Relaxed structures: Fm-3m TiN(100) on Pmc21 ScAlN2(100) [wurtzite (11-20)]

10 cells of TiN(100) on 3 of ScAlN2(100), with [011] along [010]; the film is strained by −1.1% and −1.2% in the plane and +0.6% along its normal. The learned potential PET-MAD placed the film on the substrate, for up to three pairs of terminations. DFT then relaxed up to 6 Å on each side of the interface, with the rest of the substrate held and the rest of the film rigid, and the same atoms of each slab alone.

The interface (36 Al, 132 N, 36 Sc and 60 Ti atoms), relaxed in r2SCAN+rVV10:
264
Lattice="0 5.9155 0 -14.8017 0 0 0 0 44.8" pbc="T T F"
Sc -12.368 1.011 6.853
Sc -7.434 1.011 6.853
Sc -2.5 1.011 6.853
Sc -9.901 4.91 6.854
Sc -4.967 4.91 6.854
Sc -0.033 4.91 6.854
N -10.26 0.983 6.988
N -5.326 0.983 6.988
N -0.392 0.983 6.988
N -12.723 4.938 6.988
N -7.79 4.938 6.988
N -2.856 4.938 6.988
Al -14.75 1.985 8.532
Al -9.816 1.985 8.532
Al -4.882 1.985 8.532
N -12.85 2.125 8.49
N -7.916 2.125 8.49
N -2.982 2.125 8.49
N -10.38 3.794 8.491
N -5.446 3.794 8.491
N -0.512 3.794 8.491
Al -12.28 3.933 8.532
Al -7.347 3.933 8.532
Al -2.413 3.933 8.532
Sc -12.347 1.039 10.193
Sc -7.414 1.039 10.193
Sc -2.48 1.039 10.193
N -10.181 1.086 10.219
N -5.247 1.086 10.219
N -0.313 1.086 10.219
N -12.648 4.832 10.219
N -7.714 4.832 10.219
N -2.78 4.832 10.219
Sc -9.878 4.878 10.195
Sc -4.944 4.878 10.195
Sc -0.01 4.878 10.195
Al -14.71 2.013 11.857
Al -9.776 2.013 11.857
Al -4.842 2.013 11.857
N -12.831 2.132 11.857
N -7.897 2.132 11.857
N -2.964 2.132 11.857
N -10.364 3.784 11.857
N -5.431 3.784 11.857
N -0.497 3.784 11.857
Al -12.243 3.903 11.857
Al -7.309 3.903 11.857
Al -2.375 3.903 11.857
Sc -12.338 1.038 13.518
Sc -7.404 1.038 13.518
Sc -2.47 1.038 13.518
N -10.176 1.085 13.518
N -5.242 1.085 13.518
N -0.308 1.085 13.518
N -12.643 4.83 13.518
N -7.709 4.83 13.518
N -2.775 4.83 13.518
Sc -9.871 4.878 13.518
Sc -4.937 4.878 13.518
Sc -0.003 4.878 13.518
Al -14.71 2.013 15.179
Al -9.776 2.013 15.179
Al -4.842 2.013 15.179
N -12.831 2.132 15.179
N -7.897 2.132 15.179
N -2.964 2.132 15.179
N -10.364 3.784 15.179
N -5.431 3.784 15.179
N -0.497 3.784 15.179
Al -12.243 3.903 15.179
Al -7.309 3.903 15.179
Al -2.375 3.903 15.179
Sc -12.338 1.038 16.839
Sc -7.404 1.038 16.839
Sc -2.47 1.038 16.839
N -10.176 1.085 16.839
N -5.242 1.085 16.839
N -0.308 1.085 16.839
N -12.643 4.83 16.839
N -7.709 4.83 16.839
N -2.775 4.83 16.839
Sc -9.871 4.878 16.839
Sc -4.937 4.878 16.839
Sc -0.003 4.878 16.839
Al -14.71 2.013 18.5
Al -9.776 2.013 18.5
Al -4.842 2.013 18.5
N -12.831 2.132 18.5
N -7.897 2.132 18.5
N -2.964 2.132 18.5
N -10.364 3.784 18.5
N -5.431 3.784 18.5
N -0.497 3.784 18.5
Al -12.243 3.903 18.5
Al -7.309 3.903 18.5
Al -2.375 3.903 18.5
Sc -12.338 1.038 20.161
Sc -7.404 1.038 20.161
Sc -2.47 1.038 20.161
N -10.176 1.085 20.161
N -5.242 1.085 20.161
N -0.308 1.085 20.161
N -12.643 4.83 20.161
N -7.709 4.83 20.161
N -2.775 4.83 20.161
Sc -9.871 4.878 20.161
Sc -4.937 4.878 20.161
Sc -0.003 4.878 20.161
Al -14.69 2.075 21.703
N -3.03 2.164 21.74
Al -2.374 3.888 21.736
Al -4.879 2.033 21.804
N -0.498 3.805 21.761
Al -12.221 3.922 21.825
Al -9.766 1.926 21.878
N -12.81 2.138 21.887
N -7.858 2.085 21.931
N -10.319 3.76 21.916
N -5.464 3.808 21.856
Al -7.341 3.931 21.883
N -0.569 1.194 23.168
N -2.81 4.876 23.248
Sc -14.758 5.157 23.21
Sc -2.608 1.01 23.344
N -12.643 4.962 23.441
N -10.23 0.858 23.462
N -5.042 1.043 23.554
Sc -4.91 4.793 23.581
N -7.62 4.938 23.576
Sc -7.334 1.12 23.695
Sc -12.414 1.234 23.734
Sc -10.154 4.668 23.735
Al -0.598 2.35 24.595
N -0.265 4.21 24.891
Al -2.166 4.384 24.94
Al -9.949 1.833 25.011
N -2.503 2.483 25.032
N -11.278 3.071 25.039
Al -13.034 3.809 25.002
Al -4.352 1.996 25.078
N -8.282 2.461 25.13
Al -7.19 3.891 25.069
N -5.427 3.449 25.161
N -13.744 2.021 25.259
N -10.014 1.195 26.975
N -4.146 1.254 26.994
Ti -14.323 2.555 27.133
N -12.945 4.2 27.061
N -7.091 4.249 27.124
Ti -8.482 2.671 27.244
Ti -11.415 2.764 27.164
N -7.019 1.228 27.32
N -1.096 1.173 27.273
Ti -2.529 2.695 27.274
Ti -5.571 2.821 27.3
N -9.975 4.204 27.313
Ti -14.51 5.58 27.333
Ti -2.656 5.668 27.289
N -12.9 1.16 27.435
N -1.132 4.14 27.377
N -4.061 4.208 27.391
Ti -11.488 5.676 27.41
Ti -8.538 5.679 27.406
Ti -5.575 5.695 27.388
Ti -12.946 1.222 29.434
Ti -4.071 1.24 29.403
Ti -1.1 1.217 29.415
Ti -10.002 1.256 29.408
Ti -7.031 1.254 29.425
N -14.427 2.682 29.357
N -11.471 2.7 29.353
N -8.51 2.704 29.373
N -5.545 2.718 29.385
N -2.591 2.689 29.373
Ti -12.95 4.137 29.401
Ti -9.99 4.151 29.421
Ti -7.043 4.176 29.398
Ti -4.049 4.186 29.428
Ti -1.132 4.153 29.404
N -14.431 5.63 29.354
N -11.468 5.65 29.375
N -8.518 5.667 29.372
N -5.559 5.675 29.37
N -2.586 5.662 29.39
N -12.949 1.214 31.54
N -9.989 1.221 31.52
N -7.029 1.224 31.532
N -4.07 1.223 31.522
N -1.105 1.214 31.534
Ti -14.415 2.685 31.496
Ti -11.467 2.7 31.482
Ti -8.507 2.701 31.477
Ti -5.551 2.705 31.477
Ti -2.584 2.686 31.478
N -12.951 4.169 31.521
N -9.989 4.178 31.529
N -7.028 4.179 31.525
N -4.067 4.177 31.538
N -1.106 4.167 31.537
Ti -11.475 5.647 31.477
Ti -14.435 5.65 31.475
Ti -8.509 5.659 31.475
Ti -5.546 5.661 31.476
Ti -2.588 5.653 31.496
Ti -12.949 1.218 33.648
Ti -9.989 1.218 33.648
Ti -7.028 1.218 33.648
Ti -4.068 1.218 33.648
Ti -1.108 1.218 33.648
N -14.428 2.696 33.615
N -11.468 2.696 33.615
N -8.507 2.696 33.615
N -5.547 2.696 33.615
N -2.587 2.696 33.615
Ti -12.949 4.176 33.648
Ti -9.989 4.176 33.648
Ti -7.028 4.176 33.648
Ti -4.068 4.176 33.648
Ti -1.108 4.176 33.648
N -14.428 5.653 33.615
N -11.468 5.653 33.615
N -8.507 5.653 33.615
N -5.547 5.653 33.615
N -2.587 5.653 33.615
Ti -14.431 2.695 35.732
Ti -11.47 2.695 35.732
Ti -8.51 2.695 35.732
Ti -5.55 2.695 35.732
Ti -2.59 2.695 35.732
Ti -14.431 5.652 35.732
Ti -11.47 5.652 35.732
Ti -8.51 5.652 35.732
Ti -5.55 5.652 35.732
Ti -2.59 5.652 35.732
N -12.949 1.216 35.754
N -9.988 1.216 35.754
N -7.028 1.216 35.754
N -4.068 1.216 35.754
N -1.107 1.216 35.754
N -12.949 4.174 35.754
N -9.988 4.174 35.754
N -7.028 4.174 35.754
N -4.068 4.174 35.754
N -1.107 4.174 35.754
Ti -12.948 1.215 37.746
Ti -9.988 1.215 37.746
Ti -7.028 1.215 37.746
Ti -4.067 1.215 37.746
Ti -1.107 1.215 37.746
Ti -12.948 4.173 37.746
Ti -9.988 4.173 37.746
Ti -7.028 4.173 37.746
Ti -4.067 4.173 37.746
Ti -1.107 4.173 37.746
N -14.428 2.696 37.942
N -11.468 2.696 37.942
N -8.507 2.696 37.942
N -5.547 2.696 37.942
N -2.587 2.696 37.942
N -14.428 5.654 37.942
N -11.468 5.654 37.942
N -8.507 5.654 37.942
N -5.547 5.654 37.942
N -2.587 5.654 37.942

The strained slab of Fm-3m TiN(100) alone (60 N and 60 Ti atoms), relaxed in r2SCAN+rVV10:
120
Lattice="0 5.9155 0 -14.8017 0 0 0 0 24" pbc="T T F"
N -12.948 1.218 6.652
N -9.988 1.218 6.652
N -7.027 1.218 6.652
N -4.067 1.218 6.652
N -1.107 1.218 6.652
N -12.948 4.176 6.652
N -9.988 4.176 6.652
N -7.027 4.176 6.652
N -4.067 4.176 6.652
N -1.107 4.176 6.652
Ti -14.428 2.697 6.835
Ti -11.468 2.697 6.835
Ti -8.508 2.697 6.834
Ti -5.547 2.697 6.835
Ti -2.587 2.697 6.834
Ti -14.428 5.655 6.835
Ti -11.468 5.655 6.835
Ti -8.507 5.655 6.834
Ti -5.547 5.655 6.834
Ti -2.587 5.655 6.834
N -14.428 2.697 8.812
N -11.468 2.697 8.812
N -8.507 2.697 8.812
N -5.547 2.697 8.812
N -2.587 2.697 8.812
N -14.428 5.655 8.812
N -11.468 5.655 8.812
N -8.508 5.655 8.812
N -5.547 5.655 8.812
N -2.587 5.655 8.812
Ti -12.948 1.218 8.858
Ti -9.987 1.218 8.858
Ti -7.027 1.218 8.858
Ti -4.067 1.218 8.858
Ti -1.107 1.218 8.858
Ti -12.948 4.176 8.858
Ti -9.988 4.176 8.858
Ti -7.027 4.176 8.858
Ti -4.067 4.176 8.858
Ti -1.107 4.176 8.858
Ti -14.428 2.697 10.903
Ti -11.467 2.697 10.903
Ti -8.508 2.697 10.903
Ti -5.546 2.697 10.904
Ti -2.587 2.697 10.903
Ti -14.428 5.655 10.904
Ti -11.467 5.655 10.903
Ti -8.507 5.655 10.903
Ti -5.547 5.655 10.903
Ti -2.587 5.655 10.903
N -12.948 1.218 10.971
N -9.987 1.218 10.971
N -7.027 1.218 10.971
N -4.067 1.218 10.971
N -1.106 1.218 10.971
N -12.948 4.176 10.971
N -9.987 4.176 10.971
N -7.027 4.176 10.971
N -4.067 4.176 10.971
N -1.106 4.176 10.971
N -14.427 2.697 13.048
N -11.467 2.697 13.048
N -8.507 2.697 13.048
N -5.546 2.697 13.048
N -2.586 2.697 13.048
N -14.427 5.655 13.048
N -11.467 5.655 13.048
N -8.507 5.655 13.048
N -5.546 5.655 13.048
N -2.586 5.655 13.048
Ti -12.948 1.219 13.081
Ti -9.988 1.219 13.081
Ti -7.028 1.219 13.081
Ti -4.067 1.219 13.081
Ti -1.107 1.219 13.081
Ti -12.948 4.177 13.081
Ti -9.988 4.177 13.081
Ti -7.028 4.177 13.081
Ti -4.067 4.177 13.081
Ti -1.107 4.177 13.081
N -12.948 1.217 15.187
N -9.988 1.217 15.187
N -7.027 1.217 15.187
N -4.067 1.217 15.187
N -1.107 1.217 15.187
Ti -14.43 2.696 15.165
Ti -11.47 2.696 15.165
Ti -8.51 2.696 15.165
Ti -5.549 2.696 15.165
Ti -2.589 2.696 15.165
N -12.948 4.175 15.187
N -9.988 4.175 15.187
N -7.027 4.175 15.187
N -4.067 4.175 15.187
N -1.107 4.175 15.187
Ti -14.43 5.654 15.165
Ti -11.47 5.654 15.165
Ti -8.51 5.654 15.165
Ti -5.549 5.654 15.165
Ti -2.589 5.654 15.165
Ti -12.948 1.216 17.179
Ti -9.988 1.216 17.179
Ti -7.027 1.216 17.179
Ti -4.067 1.216 17.179
Ti -1.107 1.216 17.179
Ti -12.948 4.174 17.179
Ti -9.988 4.174 17.179
Ti -7.027 4.174 17.179
Ti -4.067 4.174 17.179
Ti -1.107 4.174 17.179
N -14.427 2.697 17.375
N -11.467 2.697 17.375
N -8.507 2.697 17.375
N -5.546 2.697 17.375
N -2.586 2.697 17.375
N -14.427 5.655 17.375
N -11.467 5.655 17.375
N -8.507 5.655 17.375
N -5.546 5.655 17.375
N -2.586 5.655 17.375

The interface (36 Al, 132 N, 36 Sc and 60 Ti atoms), relaxed in r2SCAN+rVV10:
264
Lattice="0 5.9155 0 -14.8017 0 0 0 0 44.8" pbc="T T F"
N -12.884 2.082 6.709
N -7.95 2.082 6.709
N -3.016 2.082 6.709
N -10.417 3.836 6.709
N -5.483 3.836 6.709
N -0.549 3.836 6.709
Al -14.636 2.229 7.018
Al -9.702 2.229 7.018
Al -4.768 2.229 7.018
Al -12.168 3.689 7.018
Al -7.235 3.689 7.018
Al -2.301 3.689 7.018
Sc -12.347 1.004 8.326
Sc -7.413 1.004 8.326
Sc -2.479 1.004 8.326
Sc -9.879 4.914 8.327
Sc -4.945 4.914 8.327
Sc -0.011 4.914 8.327
N -10.203 1.103 8.413
N -5.269 1.103 8.413
N -0.335 1.103 8.413
N -12.669 4.816 8.412
N -7.736 4.816 8.412
N -2.802 4.816 8.412
N -12.831 2.114 10.015
N -7.897 2.114 10.015
N -2.963 2.114 10.015
N -10.364 3.802 10.015
N -5.431 3.802 10.015
N -0.497 3.802 10.015
Al -14.714 2.025 10.067
Al -9.78 2.025 10.067
Al -4.846 2.025 10.067
Al -12.247 3.891 10.066
Al -7.314 3.891 10.066
Al -2.38 3.891 10.066
Sc -12.338 1.038 11.694
Sc -7.404 1.038 11.694
Sc -2.47 1.038 11.694
N -10.176 1.085 11.694
N -5.242 1.085 11.694
N -0.308 1.085 11.694
N -12.643 4.83 11.694
N -7.709 4.83 11.694
N -2.775 4.83 11.694
Sc -9.871 4.878 11.694
Sc -4.937 4.878 11.694
Sc -0.003 4.878 11.694
Al -14.71 2.013 13.355
Al -9.776 2.013 13.355
Al -4.842 2.013 13.355
N -12.831 2.132 13.355
N -7.897 2.132 13.355
N -2.964 2.132 13.355
N -10.364 3.784 13.355
N -5.431 3.784 13.355
N -0.497 3.784 13.355
Al -12.243 3.903 13.355
Al -7.309 3.903 13.355
Al -2.375 3.903 13.355
Sc -12.338 1.038 15.016
Sc -7.404 1.038 15.016
Sc -2.47 1.038 15.016
N -10.176 1.085 15.016
N -5.242 1.085 15.016
N -0.308 1.085 15.016
N -12.643 4.83 15.016
N -7.709 4.83 15.016
N -2.775 4.83 15.016
Sc -9.871 4.878 15.016
Sc -4.937 4.878 15.016
Sc -0.003 4.878 15.016
Al -14.71 2.013 16.677
Al -9.776 2.013 16.677
Al -4.842 2.013 16.677
N -12.831 2.132 16.677
N -7.897 2.132 16.677
N -2.964 2.132 16.677
N -10.364 3.784 16.677
N -5.431 3.784 16.677
N -0.497 3.784 16.677
Al -12.243 3.903 16.677
Al -7.309 3.903 16.677
Al -2.375 3.903 16.677
Sc -12.338 1.038 18.338
Sc -7.404 1.038 18.338
Sc -2.47 1.038 18.338
N -10.176 1.085 18.338
N -5.242 1.085 18.338
N -0.308 1.085 18.338
N -12.643 4.83 18.338
N -7.709 4.83 18.338
N -2.775 4.83 18.338
Sc -9.871 4.878 18.338
Sc -4.937 4.878 18.338
Sc -0.003 4.878 18.338
Al -14.71 2.013 19.999
Al -9.776 2.013 19.999
Al -4.842 2.013 19.999
N -12.831 2.132 19.999
N -7.897 2.132 19.999
N -2.964 2.132 19.999
N -10.364 3.784 19.999
N -5.431 3.784 19.999
N -0.497 3.784 19.999
Al -12.243 3.903 19.999
Al -7.309 3.903 19.999
Al -2.375 3.903 19.999
N -7.751 4.9 21.521
Sc -7.309 1.041 21.628
N -10.289 1.117 21.606
N -12.729 4.855 21.592
Sc -4.861 4.889 21.64
Sc -9.868 4.959 21.589
Sc -12.456 1.061 21.72
N -5.177 1.094 21.655
Sc -2.489 1.075 21.71
N -0.297 1.125 21.748
N -2.695 4.822 21.729
Sc -0.114 4.861 21.742
Al -9.734 2.092 23.125
Al -7.337 3.991 23.131
N -7.892 2.232 23.155
N -10.337 3.838 23.239
N -5.459 3.857 23.248
Al -12.196 4.008 23.21
Al -4.914 2.074 23.357
N -12.847 2.255 23.442
Al -14.741 2.072 23.483
N -2.999 2.058 23.459
Al -2.442 3.854 23.471
N -0.539 3.872 23.587
N -7.715 5.044 24.633
N -12.374 5.189 24.686
N -9.921 1.122 24.78
Sc -7.688 1.233 24.901
N -5.564 1.174 24.869
Sc -9.859 4.983 24.872
Sc -5.473 5.106 24.931
Sc -2.531 0.797 25.022
N -0.463 1.015 25.05
Sc -11.942 1.281 24.989
N -3.248 4.676 25.036
Sc -14.359 5.063 25.062
Ti -3.422 4.22 26.874
Ti -0.481 1.206 27.182
N -10.98 2.632 27.338
N -7.971 2.613 27.289
N -2.087 2.666 27.302
N -13.928 5.576 27.338
N -13.894 2.661 27.352
N -4.998 2.702 27.446
N -10.929 5.587 27.364
N -7.995 5.618 27.428
N -5.012 5.566 27.351
N -2.071 5.651 27.38
Ti -9.511 1.17 27.482
Ti -6.444 1.174 27.523
Ti -12.398 4.137 27.515
Ti -3.621 1.235 27.594
Ti -9.428 4.083 27.616
Ti -6.528 4.099 27.568
Ti -0.623 4.09 27.595
Ti -12.463 1.157 27.677
N -9.464 1.17 29.529
N -6.48 1.173 29.533
N -3.546 1.185 29.549
N -0.602 1.183 29.491
Ti -2.084 2.655 29.544
N -12.435 4.132 29.527
N -6.499 4.134 29.542
N -0.598 4.137 29.541
Ti -4.992 5.579 29.549
Ti -2.081 5.63 29.526
N -12.437 1.171 29.592
Ti -13.932 2.647 29.574
Ti -10.95 2.644 29.578
Ti -7.969 2.619 29.568
Ti -4.988 2.701 29.568
N -9.456 4.125 29.56
N -3.529 4.143 29.568
Ti -13.949 5.623 29.554
Ti -10.933 5.605 29.575
Ti -7.981 5.637 29.562
Ti -12.431 1.179 31.641
Ti -9.459 1.18 31.631
Ti -6.502 1.179 31.619
Ti -3.541 1.184 31.618
Ti -0.581 1.181 31.648
Ti -12.434 4.138 31.626
Ti -9.456 4.136 31.633
Ti -6.498 4.137 31.629
Ti -0.587 4.138 31.619
N -13.91 2.658 31.685
N -10.944 2.659 31.689
N -7.981 2.66 31.685
N -5.016 2.663 31.688
N -2.062 2.663 31.674
Ti -3.533 4.144 31.683
N -13.911 5.616 31.681
N -10.944 5.615 31.689
N -7.981 5.615 31.689
N -5.016 5.618 31.68
N -2.063 5.619 31.673
N -12.421 1.18 33.769
N -9.461 1.18 33.769
N -6.501 1.18 33.769
N -3.541 1.18 33.769
N -0.58 1.18 33.769
Ti -13.903 2.66 33.802
Ti -10.943 2.66 33.802
Ti -7.982 2.66 33.802
Ti -5.022 2.66 33.802
Ti -2.062 2.66 33.802
N -12.421 4.138 33.769
N -9.461 4.138 33.769
N -6.501 4.138 33.769
N -3.541 4.138 33.769
N -0.58 4.138 33.769
Ti -13.903 5.618 33.802
Ti -10.943 5.618 33.802
Ti -7.982 5.618 33.802
Ti -5.022 5.618 33.802
Ti -2.062 5.618 33.802
Ti -12.425 1.179 35.886
Ti -9.464 1.179 35.886
Ti -6.504 1.179 35.886
Ti -3.543 1.179 35.886
Ti -0.583 1.179 35.886
N -13.903 2.658 35.908
N -10.942 2.658 35.908
N -7.982 2.658 35.908
N -5.022 2.658 35.908
N -2.061 2.658 35.908
Ti -12.425 4.137 35.886
Ti -9.464 4.137 35.886
Ti -6.504 4.137 35.886
Ti -3.543 4.137 35.886
Ti -0.583 4.137 35.886
N -13.903 5.616 35.908
N -10.942 5.616 35.908
N -7.982 5.616 35.908
N -5.022 5.616 35.908
N -2.061 5.616 35.908
Ti -13.902 2.658 37.9
Ti -10.942 2.658 37.9
Ti -7.982 2.658 37.9
Ti -5.021 2.658 37.9
Ti -2.061 2.658 37.9
Ti -13.902 5.615 37.9
Ti -10.942 5.615 37.9
Ti -7.982 5.615 37.9
Ti -5.021 5.615 37.9
Ti -2.061 5.615 37.9
N -12.421 1.181 38.096
N -9.461 1.181 38.096
N -6.501 1.181 38.096
N -3.541 1.181 38.096
N -0.58 1.181 38.096
N -12.421 4.138 38.096
N -9.461 4.138 38.096
N -6.501 4.138 38.096
N -3.541 4.138 38.096
N -0.58 4.138 38.096
